Relaxed structures from a DFT study of Se on Si's site at the stacking fault (4,1) on (0001) in SiC (P63mc); 4H polytype

They can include metastable forms, forms that only their symmetry keeps from distorting, and reference structures, such as a clean host or a free molecule. Many lattices were held, and may come from another functional. Learned potentials proposed many of the starting structures, and made any amorphous part.

A periodic cell with the fault and a point defect at one site (108 C, 1 Se and 107 Si atoms), relaxed in r2SCAN:
216
Lattice="9.2277 -5.3276 0 0 10.6552 0 0 0 22.6585" pbc="T T T"
Si 4.614 -2.665 0.008
Si 7.691 -2.665 0.003
Si 0.002 0 0.002
Si 3.075 0 0.002
Si 6.152 0 0.008
Si 1.538 2.662 0.002
Si 4.613 2.663 0.003
Si 7.691 2.663 0.008
Si 0 5.327 0.008
Si 3.077 5.327 0.008
Si 6.152 5.328 0.008
Si 1.538 7.992 0.003
C 4.614 -2.664 1.899
C 7.69 -2.664 1.897
C 0.001 0 1.896
C 3.076 0 1.896
C 6.152 0 1.899
C 1.538 2.664 1.896
C 4.614 2.664 1.896
C 7.691 2.663 1.899
C 0 5.327 1.899
C 3.077 5.327 1.899
C 6.152 5.328 1.899
C 1.539 7.991 1.897
Si 6.152 -3.552 2.515
Si 1.539 -0.888 2.513
Si 4.614 -0.888 2.515
Si 7.69 -0.888 2.515
Si 0 1.776 2.513
Si 3.077 1.776 2.513
Si 6.152 1.776 2.515
Si 1.538 4.439 2.515
Si 4.615 4.44 2.515
Si 7.691 4.44 2.515
Si 0.001 7.103 2.515
Si 3.077 7.103 2.515
C 6.152 -3.552 4.401
C 1.539 -0.889 4.401
C 4.616 -0.889 4.402
C 7.691 -0.887 4.401
C 0 1.776 4.401
C 3.077 1.776 4.401
C 6.153 1.775 4.402
C 1.539 4.441 4.402
C 4.614 4.44 4.402
C 7.689 4.439 4.402
C 0 7.103 4.401
C 3.077 7.103 4.402
Si 3.078 -1.777 5.025
Si 6.155 -1.778 5.026
Si 1.539 0.888 5.023
Si 4.616 0.887 5.025
Si 7.69 0.888 5.029
Si 0 3.553 5.025
Si 3.077 3.553 5.025
Si 6.15 3.55 5.026
Si 1.539 6.219 5.026
Si 4.615 6.215 5.03
Si 7.689 6.215 5.025
Si 0 8.878 5.025
C 3.08 -1.777 6.917
C 6.159 -1.78 6.917
C 1.538 0.888 6.916
C 4.617 0.886 6.917
C 7.69 0.888 6.925
C 6.146 3.548 6.917
C 0.001 3.555 6.917
C 3.076 3.555 6.917
C 9.225 3.55 6.917
C 1.539 6.223 6.917
C 4.614 6.216 6.925
C 7.687 6.213 6.917
Si 6.153 -3.553 7.544
Si 9.224 -3.55 7.526
Si 4.624 -0.893 7.527
Si 7.692 -0.888 7.544
Si 3.08 1.778 7.526
Si 6.151 1.775 7.544
Si 4.613 4.439 7.544
Si 7.681 4.434 7.528
Si 1.539 4.45 7.528
Si 0 7.105 7.544
Si 3.077 7.105 7.544
Si 1.538 9.763 7.526
C 6.153 -3.554 9.437
C 9.223 -3.549 9.412
C 4.629 -0.897 9.409
C 7.692 -0.888 9.437
C 3.081 1.778 9.412
C 6.15 1.774 9.437
C 4.612 4.439 9.437
C 7.675 4.431 9.409
C 1.538 4.457 9.409
C -0.001 7.105 9.437
C 3.077 7.105 9.437
C 1.538 9.762 9.412
Si 3.09 -0.009 9.988
Si 1.538 2.68 9.988
Si 9.214 5.319 9.988
Si 4.616 -2.664 10.058
Si 7.69 -2.664 10.058
Si 6.153 -0.001 10.058
Si 4.614 2.664 10.058
Si 7.688 2.663 10.059
Si 0.001 5.329 10.059
Si 3.075 5.329 10.059
Si 6.151 5.326 10.059
Si 1.538 7.991 10.058
C 3.153 -0.045 11.849
C 1.537 2.753 11.849
C 9.152 5.284 11.85
C 4.617 -2.663 11.953
C 7.691 -2.665 11.953
C 6.152 -0.003 11.953
C 4.612 2.663 11.953
C 7.686 2.665 11.953
C 0.003 5.329 11.953
C 3.073 5.329 11.953
C 6.151 5.324 11.953
C 1.538 7.993 11.953
Se 1.539 0.888 12.49
Si 6.15 -1.775 12.595
Si 9.206 -1.763 12.597
Si 4.636 0.899 12.597
Si 7.69 0.888 12.59
Si 9.227 3.527 12.597
Si 3.097 3.565 12.597
Si 6.153 3.552 12.595
Si 1.538 6.214 12.595
Si 4.614 6.215 12.59
Si 7.668 6.227 12.597
Si 3.076 8.854 12.597
C 7.701 -4.439 14.478
C 3.069 -1.767 14.478
C 6.15 -1.776 14.478
C 4.602 0.889 14.478
C 7.689 0.887 14.473
C 0.004 3.54 14.478
C 3.07 3.54 14.478
C 6.152 3.552 14.478
C 1.537 6.214 14.478
C 4.613 6.215 14.473
C 0.006 8.888 14.478
C 1.537 0.887 14.998
Si 6.154 -3.554 15.114
Si 4.609 -0.886 15.12
Si 7.692 -0.89 15.114
Si 6.149 1.774 15.114
Si 9.227 1.778 15.114
Si 1.537 4.434 15.12
Si 4.61 4.438 15.114
Si 7.694 4.442 15.12
Si 3.075 7.106 15.114
Si 9.225 -3.552 15.199
Si 3.077 1.776 15.199
Si 1.537 9.765 15.199
C 4.607 -0.885 17.012
C 7.684 -0.882 17.004
C 6.159 1.777 17.004
C 9.225 1.767 17.004
C 1.538 4.432 17.012
C 4.619 4.445 17.004
C 7.695 4.442 17.012
C 3.078 7.095 17.004
C 6.143 7.104 17.004
C 9.167 -3.518 17.076
C 3.135 1.81 17.076
C 1.538 9.697 17.076
Si 1.537 0.887 17.542
Si 6.149 -1.775 17.635
Si 7.689 0.887 17.633
Si 6.154 3.553 17.635
Si 1.538 6.212 17.635
Si 4.613 6.215 17.634
Si 9.215 -1.766 17.664
Si 4.629 0.893 17.664
Si 9.224 3.535 17.663
Si 3.088 3.562 17.664
Si 7.674 6.221 17.664
Si 3.078 8.862 17.664
C 3.087 -1.781 19.547
C 6.156 -1.779 19.529
C 1.538 0.887 19.501
C 4.623 0.88 19.546
C 7.69 0.887 19.527
C 6.148 3.549 19.529
C 9.217 3.547 19.546
C 0.001 3.563 19.547
C 3.074 3.563 19.547
C 1.538 6.22 19.529
C 4.614 6.215 19.527
C 7.68 6.208 19.547
Si 1.538 -0.879 20.139
Si 0.008 1.77 20.139
Si 3.067 1.77 20.139
Si 4.62 -0.892 20.161
Si 7.69 -0.886 20.155
Si 6.153 1.774 20.155
Si 9.225 1.775 20.155
Si 1.538 4.446 20.161
Si 4.613 4.441 20.156
Si 7.684 4.436 20.161
Si 3.078 7.102 20.155
Si 6.15 7.102 20.156
C 6.15 -3.551 22.04
C 1.538 -0.888 22.033
C 4.616 -0.89 22.044
C 7.688 -0.887 22.04
C 0.001 1.775 22.033
C 3.076 1.775 22.033
C 6.154 1.776 22.04
C 1.538 4.442 22.044
C 4.616 4.441 22.04
C 7.688 4.438 22.044
C 0 7.101 22.04
C 3.077 7.101 22.04

A periodic cell with the fault and a point defect at one site (108 C, 1 Se and 107 Si atoms), relaxed in r2SCAN:
216
Lattice="9.2277 -5.3276 0 0 10.6552 0 0 0 22.6585" pbc="T T T"
Si 4.614 -2.665 0.002
Si 7.69 -2.664 0.002
Si 0 -0.001 0.002
Si 3.076 -0.001 0.002
Si 6.152 -0.001 0.002
Si 1.538 2.664 0.002
Si 4.614 2.664 0.002
Si 7.69 2.663 0.002
Si -0.001 5.327 0.002
Si 3.075 5.328 0.002
Si 6.152 5.327 0.002
Si 1.538 7.991 0.001
C 7.687 -2.666 1.893
C 3.073 -0.002 1.893
C 6.149 -0.004 1.893
C 9.224 -0.002 1.894
C 1.535 2.662 1.893
C 4.61 2.661 1.893
C 7.687 2.661 1.893
C 3.071 5.326 1.893
C 6.148 5.325 1.893
C 9.224 5.325 1.893
C 1.535 7.989 1.893
C 4.61 7.988 1.894
Si 9.224 -3.555 2.517
Si 4.61 -0.891 2.517
Si 7.686 -0.891 2.517
Si 3.072 1.773 2.517
Si 6.148 1.771 2.515
Si 9.224 1.773 2.517
Si 1.533 4.437 2.517
Si 4.608 4.438 2.515
Si 7.685 4.437 2.517
Si 3.072 7.101 2.518
Si 6.148 7.101 2.517
Si 1.534 9.765 2.517
C 9.22 -3.557 4.402
C 4.606 -0.894 4.403
C 7.682 -0.893 4.403
C 3.068 1.771 4.402
C 6.144 1.767 4.398
C 9.22 1.77 4.402
C 1.529 4.435 4.403
C 4.603 4.436 4.398
C 7.68 4.434 4.401
C 3.068 7.099 4.404
C 6.144 7.099 4.402
C 1.53 9.762 4.402
Si 6.144 -1.782 5.034
Si 9.219 -1.782 5.034
Si 1.529 0.882 5.033
Si 4.605 0.881 5.032
Si 7.681 0.883 5.033
Si 3.066 3.546 5.031
Si 6.137 3.543 5.024
Si 9.219 3.546 5.032
Si 1.529 6.211 5.034
Si 4.606 6.21 5.033
Si 7.681 6.211 5.032
Si 3.067 8.874 5.034
C 6.142 -1.784 6.927
C 9.216 -1.785 6.927
C 1.526 0.88 6.926
C 4.6 0.877 6.924
C 7.678 0.88 6.926
C 3.06 3.544 6.924
C 6.125 3.536 6.906
C 9.214 3.544 6.922
C 1.526 6.21 6.927
C 4.602 6.208 6.926
C 7.677 6.206 6.922
C 3.063 8.872 6.927
Si 4.603 -0.898 7.547
Si 3.064 1.768 7.545
Si 6.136 1.766 7.546
Si 1.524 4.435 7.547
Si 4.598 4.43 7.546
Si 7.658 4.421 7.525
Si 9.214 -3.563 7.552
Si 7.678 -0.896 7.552
Si 9.215 1.771 7.552
Si 3.064 7.097 7.552
Si 6.142 7.094 7.552
Si 1.522 9.76 7.552
C 9.217 -3.567 9.443
C 4.606 -0.901 9.437
C 7.679 -0.897 9.439
C 3.066 1.77 9.439
C 6.132 1.76 9.434
C 9.214 1.772 9.44
C 1.523 4.438 9.436
C 4.591 4.43 9.434
C 7.64 4.41 9.381
C 3.063 7.098 9.439
C 6.142 7.093 9.44
C 1.519 9.765 9.443
Si 3.07 -0.008 10.036
Si 1.528 2.662 10.036
Si 9.158 5.287 10.038
Si 7.682 -2.674 10.068
Si 6.144 -0.01 10.068
Si 9.214 -0.004 10.065
Si 4.608 2.66 10.066
Si 7.665 2.652 10.061
Si 3.064 5.325 10.068
Si 6.13 5.311 10.061
Si 1.525 7.989 10.068
Si 4.604 7.98 10.065
C 8.909 5.143 11.819
C 3.21 -0.022 11.938
C 1.587 2.791 11.938
C 4.612 -2.663 11.954
C 7.692 -2.678 11.957
C 6.166 -0.022 11.958
C 7.656 2.606 11.952
C 4.62 2.667 11.956
C 0 5.325 11.954
C 6.085 5.327 11.952
C 3.065 5.351 11.958
C 1.527 7.999 11.957
Si 6.153 -1.786 12.583
Si 9.207 -1.761 12.588
Se 1.601 0.924 12.616
Si 4.674 0.907 12.597
Si 7.686 0.865 12.581
Si 9.171 3.52 12.555
Si 3.123 3.594 12.598
Si 6.155 3.553 12.573
Si 1.53 6.221 12.583
Si 4.592 6.223 12.581
Si 7.635 6.181 12.555
Si 3.078 8.853 12.588
C 7.702 -4.437 14.461
C 3.084 -1.768 14.472
C 6.16 -1.773 14.472
C 4.641 0.897 14.482
C 7.703 0.888 14.471
C 0.012 3.554 14.472
C 3.098 3.57 14.482
C 6.164 3.558 14.47
C 1.545 6.221 14.472
C 4.621 6.226 14.472
C 0.008 8.888 14.46
C 1.6 0.923 14.623
Si 6.163 -3.548 15.098
Si 9.216 -3.535 15.12
Si 4.629 -0.88 15.106
Si 7.696 -0.883 15.105
Si 3.138 1.811 15.144
Si 6.176 1.784 15.109
Si 1.553 4.448 15.106
Si 7.702 4.446 15.098
Si 4.633 4.456 15.109
Si 0.009 7.11 15.098
Si 3.084 7.105 15.105
Si 1.547 9.748 15.12
C 6.161 -3.546 16.994
C 1.546 -0.886 17.004
C 4.622 -0.881 16.999
C 7.699 -0.884 16.997
C 0.006 1.781 17.004
C 3.106 1.793 17.024
C 6.167 1.783 17.001
C 1.548 4.443 16.999
C 4.628 4.449 17.001
C 7.699 4.445 16.995
C 0.01 7.108 16.994
C 3.084 7.108 16.997
Si 7.695 -4.438 17.629
Si 3.086 -1.773 17.63
Si 6.16 -1.773 17.626
Si 1.554 0.897 17.625
Si 4.633 0.894 17.639
Si 7.702 0.893 17.627
Si 0.008 3.558 17.63
Si 3.091 3.565 17.639
Si 6.163 3.558 17.63
Si 1.546 6.221 17.626
Si 4.624 6.223 17.627
Si 0.005 8.882 17.629
C 7.694 -4.438 19.52
C 3.081 -1.773 19.52
C 6.157 -1.774 19.519
C 1.544 0.891 19.517
C 4.623 0.888 19.527
C 7.696 0.89 19.519
C 0.005 3.554 19.52
C 3.081 3.559 19.527
C 6.157 3.554 19.522
C 1.543 6.219 19.519
C 4.619 6.219 19.519
C 0.004 8.882 19.52
Si 6.156 -3.549 20.144
Si 1.542 -0.885 20.143
Si 4.62 -0.887 20.147
Si 7.694 -0.886 20.144
Si 0.005 1.777 20.143
Si 3.082 1.779 20.145
Si 6.158 1.777 20.146
Si 1.542 4.443 20.147
Si 4.619 4.444 20.147
Si 7.694 4.441 20.145
Si 0.005 7.105 20.144
Si 3.08 7.106 20.144
C 6.153 -3.552 22.029
C 1.539 -0.888 22.029
C 4.615 -0.889 22.031
C 7.69 -0.888 22.029
C 0.001 1.776 22.029
C 3.077 1.776 22.03
C 6.154 1.776 22.031
C 1.538 4.44 22.031
C 4.615 4.441 22.031
C 7.69 4.44 22.03
C 0.001 7.103 22.029
C 3.077 7.104 22.029

A periodic cell with the fault and a point defect at one site (108 C, 1 Se and 107 Si atoms), relaxed in r2SCAN:
216
Lattice="9.2277 -5.3276 0 0 10.6552 0 0 0 22.6585" pbc="T T T"
Si 4.616 -2.663 0.004
Si 7.691 -2.663 0.003
Si 0.002 0 0.003
Si 3.078 0.001 0.003
Si 6.154 0.001 0.004
Si 1.54 2.664 0.003
Si 4.616 2.664 0.003
Si 7.691 2.664 0.004
Si 0.002 5.328 0.004
Si 3.078 5.328 0.004
Si 6.154 5.328 0.004
Si 1.54 7.992 0.003
C 4.616 -2.664 1.895
C 7.692 -2.664 1.895
C 0.002 0 1.895
C 3.078 0 1.895
C 6.154 0 1.895
C 1.54 2.664 1.895
C 4.616 2.664 1.895
C 7.692 2.664 1.895
C 0.002 5.328 1.895
C 3.078 5.328 1.895
C 6.154 5.327 1.896
C 1.54 7.991 1.895
Si 6.154 -3.552 2.519
Si 1.54 -0.888 2.518
Si 4.616 -0.888 2.518
Si 7.692 -0.888 2.518
Si 0.002 1.776 2.518
Si 3.078 1.776 2.518
Si 6.154 1.775 2.518
Si 1.54 4.44 2.518
Si 4.616 4.44 2.518
Si 7.692 4.439 2.519
Si 0.002 7.104 2.518
Si 3.078 7.104 2.518
C 6.154 -3.553 4.404
C 1.541 -0.889 4.404
C 4.617 -0.889 4.403
C 7.692 -0.888 4.404
C 0.002 1.775 4.403
C 3.079 1.775 4.404
C 6.154 1.775 4.403
C 1.54 4.44 4.404
C 4.616 4.439 4.404
C 7.691 4.439 4.405
C 0.002 7.103 4.404
C 3.079 7.103 4.403
Si 7.692 -4.44 5.034
Si 3.079 -1.777 5.034
Si 6.155 -1.777 5.034
Si 1.541 0.887 5.033
Si 4.617 0.887 5.034
Si 7.692 0.887 5.035
Si 6.152 3.55 5.033
Si 0.002 3.551 5.033
Si 3.078 3.551 5.034
Si 1.54 6.217 5.033
Si 4.616 6.215 5.035
Si 0.003 8.879 5.034
C 7.692 -4.441 6.926
C 3.081 -1.777 6.924
C 6.157 -1.778 6.925
C 1.541 0.887 6.925
C 4.619 0.886 6.924
C 7.692 0.888 6.927
C 6.15 3.549 6.924
C 0.002 3.551 6.926
C 3.077 3.551 6.926
C 1.541 6.22 6.924
C 4.616 6.215 6.927
C 0.003 8.88 6.926
Si 1.546 -0.89 7.547
Si 0.003 1.775 7.545
Si 3.082 1.771 7.547
Si 1.539 4.445 7.542
Si 7.686 4.437 7.543
Si 6.154 -3.553 7.552
Si 4.619 -0.89 7.551
Si 7.692 -0.888 7.551
Si 6.154 1.774 7.552
Si 4.615 4.439 7.552
Si 0.002 7.105 7.552
Si 3.08 7.104 7.552
C 6.154 -3.553 9.438
C 1.547 -0.891 9.433
C 4.619 -0.89 9.431
C 7.693 -0.887 9.438
C 0.005 1.774 9.44
C 3.084 1.772 9.433
C 6.153 1.774 9.44
C 4.613 4.439 9.439
C 7.679 4.436 9.428
C 1.537 4.453 9.428
C 0.002 7.107 9.439
C 3.079 7.105 9.44
Si 1.557 2.674 10.013
Si 0.002 10.636 10.013
Si 4.618 -2.66 10.069
Si 7.687 -2.661 10.063
Si 3.082 -0.002 10.083
Si 6.151 -0.003 10.069
Si 9.225 0.005 10.067
Si 4.615 2.663 10.068
Si 7.689 2.662 10.065
Si 3.078 5.331 10.065
Si 6.148 5.329 10.067
Si 1.541 7.993 10.068
C 7.682 -2.658 11.945
C 3.128 -0.029 11.935
C 1.568 2.815 11.884
C 9.113 5.229 11.884
C 6.158 0.003 11.958
C 9.221 0.018 11.957
C 4.623 2.661 11.956
C 7.681 2.659 11.956
C 3.078 5.34 11.956
C 6.135 5.327 11.957
C 1.547 7.987 11.956
C 4.617 7.987 11.958
Si 3.08 -1.759 12.576
Si 6.146 -1.77 12.576
Si 9.2 -1.754 12.593
Si 4.603 0.879 12.576
Si 7.682 0.889 12.583
Si 3.125 3.578 12.581
Si 6.154 3.552 12.584
Si 1.54 6.216 12.584
Si 4.611 6.223 12.582
Si 7.659 6.231 12.593
Si 0.003 8.826 12.581
Se 1.133 1.123 12.745
C 6.157 -1.777 14.471
C 4.625 0.886 14.471
C 7.694 0.89 14.472
C 3.081 3.548 14.47
C 0.006 3.565 14.482
C 6.157 3.551 14.473
C 1.543 6.215 14.473
C 4.616 6.214 14.472
C 7.683 6.207 14.482
C 0.008 8.88 14.47
C 3.085 8.872 14.471
C 1.569 0.871 14.634
Si 9.202 -3.535 15.119
Si 4.617 -0.888 15.103
Si 7.691 -0.882 15.108
Si 3.125 1.783 15.129
Si 6.16 1.776 15.101
Si 1.541 4.443 15.109
Si 4.623 4.442 15.105
Si 7.69 4.438 15.109
Si 0.004 7.097 15.105
Si 3.082 7.099 15.101
Si 6.149 7.102 15.108
Si 1.558 9.723 15.129
C 6.152 -3.55 17
C 9.22 -3.545 17.013
C 4.616 -0.887 16.998
C 7.69 -0.886 17
C 3.083 1.782 17.012
C 6.154 1.777 16.996
C 1.542 4.439 17.001
C 4.617 4.441 16.997
C 7.694 4.44 17.001
C 0.002 7.103 16.997
C 3.078 7.103 16.997
C 1.539 9.761 17.012
Si 7.688 -4.439 17.635
Si 3.082 -1.778 17.633
Si 6.153 -1.775 17.629
Si 1.536 0.891 17.63
Si 4.62 0.887 17.633
Si 7.691 0.889 17.628
Si 9.226 3.548 17.635
Si 0 3.556 17.635
Si 3.08 3.557 17.635
Si 6.155 3.552 17.628
Si 1.541 6.216 17.628
Si 4.616 6.217 17.628
C 7.69 -4.44 19.525
C 3.079 -1.776 19.523
C 6.154 -1.775 19.521
C 1.54 0.888 19.521
C 4.617 0.888 19.523
C 7.692 0.889 19.52
C 0.002 3.555 19.525
C 3.078 3.554 19.524
C 6.153 3.552 19.52
C 1.54 6.217 19.52
C 4.615 6.216 19.521
C 0.001 8.879 19.525
Si 6.153 -3.551 20.146
Si 1.54 -0.887 20.146
Si 4.617 -0.888 20.147
Si 7.691 -0.887 20.146
Si 0.001 1.777 20.146
Si 3.078 1.777 20.146
Si 6.154 1.777 20.146
Si 1.54 4.442 20.148
Si 4.616 4.441 20.147
Si 7.69 4.44 20.148
Si 0.002 7.103 20.147
Si 3.078 7.103 20.146
C 6.153 -3.551 22.032
C 1.54 -0.888 22.031
C 4.616 -0.887 22.032
C 7.691 -0.887 22.032
C 0.002 1.776 22.031
C 3.078 1.777 22.031
C 6.154 1.776 22.031
C 1.54 4.441 22.032
C 4.616 4.44 22.032
C 7.691 4.44 22.032
C 0.002 7.103 22.032
C 3.078 7.104 22.031

A periodic cell with the fault and a point defect at one site (108 C, 1 Se and 107 Si atoms), relaxed in r2SCAN:
216
Lattice="9.2277 -5.3276 0 0 10.6552 0 0 0 22.6585" pbc="T T T"
Si 4.613 -2.663 0.003
Si 7.689 -2.663 0.003
Si -0.001 0.001 0.002
Si 3.075 0.001 0.002
Si 6.151 0.001 0.003
Si 9.227 0.001 0.003
Si 1.537 2.664 0.002
Si 4.612 2.664 0.003
Si 7.689 2.665 0.003
Si 3.075 5.328 0.003
Si 6.151 5.328 0.003
Si 1.537 7.992 0.003
C 9.226 -5.327 1.895
C 4.613 -2.663 1.895
C 7.688 -2.663 1.895
C 3.075 0.001 1.895
C 6.151 0.001 1.895
C 9.226 0.001 1.895
C 1.537 2.665 1.895
C 4.612 2.665 1.895
C 7.688 2.665 1.895
C 3.075 5.328 1.895
C 6.15 5.328 1.895
C 1.537 7.992 1.895
Si 6.15 -3.551 2.516
Si 9.226 -3.551 2.517
Si 1.537 -0.887 2.517
Si 4.613 -0.887 2.516
Si 7.689 -0.887 2.516
Si 3.074 1.777 2.517
Si 6.151 1.776 2.516
Si 9.226 1.777 2.516
Si 1.537 4.441 2.516
Si 4.612 4.441 2.516
Si 7.688 4.44 2.516
Si 3.075 7.104 2.516
C 9.227 -3.551 4.404
C 1.537 -0.887 4.404
C 4.614 -0.888 4.403
C 7.689 -0.887 4.403
C 3.075 1.776 4.404
C 6.151 1.776 4.403
C 9.226 1.777 4.403
C 1.537 4.442 4.403
C 4.612 4.441 4.403
C 7.687 4.44 4.403
C 3.075 7.104 4.403
C 6.15 7.103 4.403
Si 3.076 -1.776 5.031
Si 6.153 -1.777 5.031
Si 9.227 -1.774 5.031
Si 1.537 0.889 5.034
Si 4.613 0.888 5.031
Si 7.688 0.889 5.034
Si 3.074 3.553 5.031
Si 6.148 3.551 5.031
Si 9.225 3.552 5.031
Si 1.537 6.219 5.031
Si 4.613 6.216 5.034
Si 7.688 6.216 5.031
C 3.078 -1.776 6.923
C 6.155 -1.778 6.922
C 1.537 0.888 6.929
C 4.615 0.886 6.923
C 7.689 0.888 6.929
C 6.146 3.549 6.922
C 0 3.555 6.923
C 3.074 3.555 6.923
C 9.224 3.552 6.923
C 1.537 6.222 6.922
C 4.613 6.216 6.929
C 7.687 6.214 6.923
Si 9.221 -3.548 7.543
Si 4.62 -0.892 7.54
Si 3.08 1.779 7.543
Si 1.537 4.448 7.54
Si 7.681 4.436 7.54
Si 1.537 9.762 7.543
Si 6.152 -3.552 7.55
Si 7.69 -0.888 7.55
Si 6.149 1.775 7.55
Si 9.226 1.778 7.55
Si 4.611 4.439 7.55
Si 3.075 7.105 7.55
C 9.213 -3.544 9.43
C 4.624 -0.894 9.422
C 7.69 -0.887 9.441
C 3.088 1.784 9.43
C 6.151 1.775 9.441
C 9.225 1.777 9.441
C 4.611 4.441 9.441
C 7.677 4.433 9.421
C 1.537 4.453 9.421
C 3.076 7.105 9.441
C 6.151 7.103 9.441
C 1.537 9.753 9.43
Si 3.08 -0.003 10.024
Si 1.537 2.671 10.023
Si 9.221 5.325 10.023
Si 4.614 -2.665 10.062
Si 7.684 -2.661 10.064
Si 6.152 0 10.062
Si 9.226 0.002 10.062
Si 4.617 2.667 10.063
Si 7.687 2.663 10.062
Si 3.075 5.33 10.062
Si 6.149 5.327 10.062
Si 1.537 7.987 10.063
C 3.214 -0.08 11.926
C 1.537 2.825 11.926
C 9.087 5.248 11.926
C 7.692 -2.666 11.962
C 6.161 -0.003 11.954
C 9.225 0.011 11.954
C 4.609 2.662 11.962
C 7.68 2.657 11.954
C 3.077 5.339 11.954
C 6.14 5.324 11.954
C 1.537 7.996 11.962
C 4.621 7.985 11.954
Se 1.536 0.888 12.068
Si 6.149 -1.775 12.591
Si 9.197 -1.743 12.614
Si 4.655 0.897 12.614
Si 7.689 0.888 12.585
Si 9.213 3.51 12.614
Si 3.104 3.585 12.614
Si 6.152 3.553 12.591
Si 1.537 6.214 12.591
Si 4.613 6.216 12.585
Si 7.645 6.225 12.614
Si 3.089 8.838 12.614
C 7.687 -4.437 14.484
C 6.149 -1.775 14.477
C 9.223 -1.776 14.484
C 4.614 0.891 14.484
C 7.689 0.888 14.475
C 3.078 3.552 14.484
C 6.152 3.553 14.476
C 1.537 6.214 14.477
C 4.613 6.216 14.475
C 0 8.877 14.484
C 3.073 8.877 14.484
C 1.537 0.888 14.562
Si 6.15 -3.549 15.114
Si 1.537 -0.868 15.11
Si 4.61 -0.886 15.11
Si 7.686 -0.888 15.114
Si 0.016 1.766 15.11
Si 3.057 1.766 15.11
Si 6.152 1.778 15.114
Si 1.537 4.437 15.11
Si 4.615 4.44 15.114
Si 7.691 4.441 15.11
Si 0 7.101 15.114
Si 3.073 7.102 15.114
C 6.148 -3.55 17.003
C 9.217 -3.546 17.011
C 4.611 -0.887 17.001
C 7.686 -0.886 17.003
C 3.084 1.782 17.011
C 6.153 1.778 17.003
C 9.226 1.773 17.003
C 1.537 4.438 17.002
C 4.615 4.442 17.003
C 7.69 4.441 17.002
C 3.075 7.101 17.003
C 1.537 9.757 17.011
Si 7.688 -4.437 17.633
Si 6.148 -1.774 17.632
Si 9.224 -1.777 17.633
Si 1.537 0.888 17.621
Si 4.613 0.891 17.633
Si 7.689 0.888 17.633
Si 3.077 3.551 17.633
Si 6.153 3.553 17.632
Si 1.537 6.213 17.632
Si 4.613 6.216 17.633
Si 0.001 8.878 17.633
Si 3.072 8.878 17.633
C 3.077 -1.776 19.525
C 6.151 -1.776 19.523
C 9.227 -1.774 19.525
C 1.537 0.888 19.52
C 4.614 0.887 19.525
C 7.689 0.888 19.524
C 3.075 3.554 19.525
C 6.15 3.552 19.523
C 9.225 3.551 19.525
C 1.537 6.216 19.523
C 4.613 6.216 19.524
C 7.687 6.215 19.525
Si 6.151 -3.552 20.147
Si 1.537 -0.886 20.144
Si 4.613 -0.888 20.147
Si 7.689 -0.887 20.147
Si 0 1.776 20.144
Si 3.074 1.776 20.144
Si 6.151 1.776 20.147
Si 9.226 1.777 20.147
Si 1.537 4.441 20.147
Si 4.612 4.44 20.147
Si 7.688 4.44 20.147
Si 3.075 7.104 20.147
C 6.151 -3.551 22.032
C 9.227 -3.551 22.032
C 1.537 -0.887 22.031
C 4.613 -0.887 22.033
C 7.688 -0.887 22.032
C 3.075 1.777 22.031
C 6.151 1.777 22.032
C 9.227 1.776 22.032
C 1.537 4.441 22.033
C 4.613 4.44 22.032
C 7.688 4.44 22.033
C 3.075 7.104 22.032
